Relaxed structures from a DFT study of CFC(O)O adsorbed on Ir(111)

They can include metastable forms and reference structures, such as a clean host or a free molecule. Learned potentials proposed many of the starting structures, and made any amorphous part.

A slab (C2FIr96O2), relaxed in rev-vdW-DF2 with the first 64 atoms held:
101
Lattice="10.9144 0 0 -5.4572 9.4522 0 0 0 27.5" pbc="T T F"
Ir 1.364 0.788 6
Ir 4.093 0.788 6
Ir 6.822 0.788 6
Ir 9.55 0.788 6
Ir 0 3.151 6
Ir 2.729 3.151 6
Ir 5.457 3.151 6
Ir 8.186 3.151 6
Ir -1.364 5.514 6
Ir 1.364 5.514 6
Ir 4.093 5.514 6
Ir 6.822 5.514 6
Ir -2.729 7.877 6
Ir 0 7.877 6
Ir 2.729 7.877 6
Ir 5.457 7.877 6
Ir 0 0 8.228
Ir 2.729 0 8.228
Ir 5.457 0 8.228
Ir 8.186 0 8.228
Ir -1.364 2.363 8.228
Ir 1.364 2.363 8.228
Ir 4.093 2.363 8.228
Ir 6.822 2.363 8.228
Ir -2.729 4.726 8.228
Ir 0 4.726 8.228
Ir 2.729 4.726 8.228
Ir 5.457 4.726 8.228
Ir -4.093 7.089 8.228
Ir -1.364 7.089 8.228
Ir 1.364 7.089 8.228
Ir 4.093 7.089 8.228
Ir 0 1.575 10.456
Ir 2.729 1.575 10.456
Ir 5.457 1.575 10.456
Ir 8.186 1.575 10.456
Ir -1.364 3.938 10.456
Ir 1.364 3.938 10.456
Ir 4.093 3.938 10.456
Ir 6.822 3.938 10.456
Ir -2.729 6.301 10.456
Ir 0 6.301 10.456
Ir 2.729 6.301 10.456
Ir 5.457 6.301 10.456
Ir -4.093 8.665 10.456
Ir -1.364 8.665 10.456
Ir 1.364 8.665 10.456
Ir 4.093 8.665 10.456
Ir 1.364 0.788 12.684
Ir 4.093 0.788 12.684
Ir 6.822 0.788 12.684
Ir 9.55 0.788 12.684
Ir 0 3.151 12.684
Ir 2.729 3.151 12.684
Ir 5.457 3.151 12.684
Ir 8.186 3.151 12.684
Ir -1.364 5.514 12.684
Ir 1.364 5.514 12.684
Ir 4.093 5.514 12.684
Ir 6.822 5.514 12.684
Ir -2.729 7.877 12.684
Ir 0 7.877 12.684
Ir 2.729 7.877 12.684
Ir 5.457 7.877 12.684
Ir 5.46 0.006 14.899
Ir -1.362 2.362 14.895
Ir 1.374 2.362 14.897
Ir 4.104 2.376 14.907
Ir 6.825 2.376 14.904
Ir 0.002 4.716 14.91
Ir 2.736 4.726 14.892
Ir 5.461 4.724 14.922
Ir 8.183 4.72 14.893
Ir -1.367 7.076 14.892
Ir 1.373 7.078 14.895
Ir 4.111 7.072 14.927
Ir 6.812 7.071 14.928
Ir -5.453 9.447 14.893
Ir -2.725 9.448 14.896
Ir 2.731 9.448 14.902
Ir 5.473 1.497 17.059
Ir 0.013 1.571 17.079
Ir 2.731 1.561 17.081
Ir 8.207 1.559 17.082
Ir -1.368 3.924 17.082
Ir 1.394 3.92 17.079
Ir -2.69 6.286 17.072
Ir 0.011 6.287 17.081
Ir 2.714 6.286 17.074
Ir 5.464 6.341 17.142
Ir -1.356 8.638 17.077
Ir 1.379 8.636 17.076
Ir -4.067 8.682 17.073
Ir 4.095 8.685 17.071
Ir 4.109 3.916 17.197
Ir 6.832 3.911 17.197
C 5.472 3.862 18.762
O 5.473 6.248 19.15
F 5.468 2.694 19.509
C 5.471 5.051 19.731
O 5.467 4.899 20.93

A slab (C2FIr96O2), relaxed in rev-vdW-DF2 with the first 64 atoms held:
101
Lattice="10.9144 0 0 -5.4572 9.4522 0 0 0 27.5" pbc="T T F"
Ir 1.364 0.788 6
Ir 4.093 0.788 6
Ir 6.822 0.788 6
Ir 9.55 0.788 6
Ir 0 3.151 6
Ir 2.729 3.151 6
Ir 5.457 3.151 6
Ir 8.186 3.151 6
Ir -1.364 5.514 6
Ir 1.364 5.514 6
Ir 4.093 5.514 6
Ir 6.822 5.514 6
Ir -2.729 7.877 6
Ir 0 7.877 6
Ir 2.729 7.877 6
Ir 5.457 7.877 6
Ir 0 0 8.228
Ir 2.729 0 8.228
Ir 5.457 0 8.228
Ir 8.186 0 8.228
Ir -1.364 2.363 8.228
Ir 1.364 2.363 8.228
Ir 4.093 2.363 8.228
Ir 6.822 2.363 8.228
Ir -2.729 4.726 8.228
Ir 0 4.726 8.228
Ir 2.729 4.726 8.228
Ir 5.457 4.726 8.228
Ir -4.093 7.089 8.228
Ir -1.364 7.089 8.228
Ir 1.364 7.089 8.228
Ir 4.093 7.089 8.228
Ir 0 1.575 10.456
Ir 2.729 1.575 10.456
Ir 5.457 1.575 10.456
Ir 8.186 1.575 10.456
Ir -1.364 3.938 10.456
Ir 1.364 3.938 10.456
Ir 4.093 3.938 10.456
Ir 6.822 3.938 10.456
Ir -2.729 6.301 10.456
Ir 0 6.301 10.456
Ir 2.729 6.301 10.456
Ir 5.457 6.301 10.456
Ir -4.093 8.665 10.456
Ir -1.364 8.665 10.456
Ir 1.364 8.665 10.456
Ir 4.093 8.665 10.456
Ir 1.364 0.788 12.684
Ir 4.093 0.788 12.684
Ir 6.822 0.788 12.684
Ir 9.55 0.788 12.684
Ir 0 3.151 12.684
Ir 2.729 3.151 12.684
Ir 5.457 3.151 12.684
Ir 8.186 3.151 12.684
Ir -1.364 5.514 12.684
Ir 1.364 5.514 12.684
Ir 4.093 5.514 12.684
Ir 6.822 5.514 12.684
Ir -2.729 7.877 12.684
Ir 0 7.877 12.684
Ir 2.729 7.877 12.684
Ir 5.457 7.877 12.684
Ir 4.115 2.342 14.928
Ir 6.81 2.346 14.93
Ir -1.365 2.362 14.892
Ir 1.378 2.355 14.899
Ir -2.724 4.726 14.898
Ir 0 4.731 14.897
Ir 2.732 4.721 14.895
Ir 5.462 4.719 14.896
Ir -4.08 7.09 14.897
Ir -1.357 7.107 14.914
Ir 1.362 7.09 14.89
Ir 4.099 7.087 14.895
Ir -5.446 9.449 14.899
Ir -2.705 9.44 14.91
Ir -0.005 9.449 14.93
Ir 2.725 9.45 14.899
Ir 0.006 1.573 17.078
Ir 2.698 1.591 17.071
Ir 5.466 1.575 17.149
Ir 8.223 1.566 17.074
Ir -1.354 3.931 17.077
Ir 1.374 3.933 17.077
Ir 6.84 3.949 17.079
Ir 4.097 3.956 17.075
Ir -2.728 6.284 17.077
Ir 0.022 6.276 17.074
Ir 2.743 6.291 17.08
Ir 5.47 6.292 17.078
Ir 1.422 8.633 17.072
Ir -4.101 8.651 17.078
Ir 4.109 8.655 17.079
Ir -1.361 8.654 17.299
O 5.45 1.497 19.178
C -1.234 8.85 19.165
C 4.879 0.568 19.92
F -1.717 7.965 20.021
O 4.857 0.596 21.133

A slab (C2FIr96O2), relaxed in rev-vdW-DF2 with the first 64 atoms held:
101
Lattice="10.9144 0 0 -5.4572 9.4522 0 0 0 27.5" pbc="T T F"
Ir 1.364 0.788 6
Ir 4.093 0.788 6
Ir 6.822 0.788 6
Ir 9.55 0.788 6
Ir 0 3.151 6
Ir 2.729 3.151 6
Ir 5.457 3.151 6
Ir 8.186 3.151 6
Ir -1.364 5.514 6
Ir 1.364 5.514 6
Ir 4.093 5.514 6
Ir 6.822 5.514 6
Ir -2.729 7.877 6
Ir 0 7.877 6
Ir 2.729 7.877 6
Ir 5.457 7.877 6
Ir 0 0 8.228
Ir 2.729 0 8.228
Ir 5.457 0 8.228
Ir 8.186 0 8.228
Ir -1.364 2.363 8.228
Ir 1.364 2.363 8.228
Ir 4.093 2.363 8.228
Ir 6.822 2.363 8.228
Ir -2.729 4.726 8.228
Ir 0 4.726 8.228
Ir 2.729 4.726 8.228
Ir 5.457 4.726 8.228
Ir -4.093 7.089 8.228
Ir -1.364 7.089 8.228
Ir 1.364 7.089 8.228
Ir 4.093 7.089 8.228
Ir 0 1.575 10.456
Ir 2.729 1.575 10.456
Ir 5.457 1.575 10.456
Ir 8.186 1.575 10.456
Ir -1.364 3.938 10.456
Ir 1.364 3.938 10.456
Ir 4.093 3.938 10.456
Ir 6.822 3.938 10.456
Ir -2.729 6.301 10.456
Ir 0 6.301 10.456
Ir 2.729 6.301 10.456
Ir 5.457 6.301 10.456
Ir -4.093 8.665 10.456
Ir -1.364 8.665 10.456
Ir 1.364 8.665 10.456
Ir 4.093 8.665 10.456
Ir 1.364 0.788 12.684
Ir 4.093 0.788 12.684
Ir 6.822 0.788 12.684
Ir 9.55 0.788 12.684
Ir 0 3.151 12.684
Ir 2.729 3.151 12.684
Ir 5.457 3.151 12.684
Ir 8.186 3.151 12.684
Ir -1.364 5.514 12.684
Ir 1.364 5.514 12.684
Ir 4.093 5.514 12.684
Ir 6.822 5.514 12.684
Ir -2.729 7.877 12.684
Ir 0 7.877 12.684
Ir 2.729 7.877 12.684
Ir 5.457 7.877 12.684
Ir 5.467 0.012 14.923
Ir 8.187 0.013 14.922
Ir 1.368 2.359 14.892
Ir 4.121 2.354 14.926
Ir 6.827 2.37 14.934
Ir 9.532 2.353 14.923
Ir -0.007 4.715 14.89
Ir 2.742 4.716 14.893
Ir 5.475 4.715 14.904
Ir 8.173 4.71 14.909
Ir -4.087 7.078 14.896
Ir -1.365 7.079 14.896
Ir 1.369 7.089 14.884
Ir 4.099 7.08 14.898
Ir -5.454 9.447 14.895
Ir -2.723 9.447 14.892
Ir 5.412 1.533 17.132
Ir 8.257 1.526 17.136
Ir 0.036 1.565 17.078
Ir 2.717 1.561 17.075
Ir -1.319 3.945 17.068
Ir 1.375 3.93 17.074
Ir 4.07 3.948 17.07
Ir -2.708 6.31 17.076
Ir 0.016 6.287 17.074
Ir 2.732 6.289 17.076
Ir 5.46 6.314 17.076
Ir -1.365 8.634 17.077
Ir 1.378 8.609 17.062
Ir 4.121 8.632 17.075
Ir -4.078 8.656 17.079
Ir 6.83 3.997 17.274
C 6.844 3.594 19.091
O 5.697 1.508 19.291
O 7.979 1.505 19.297
C 6.839 2.09 19.285
F 6.873 4.346 20.177
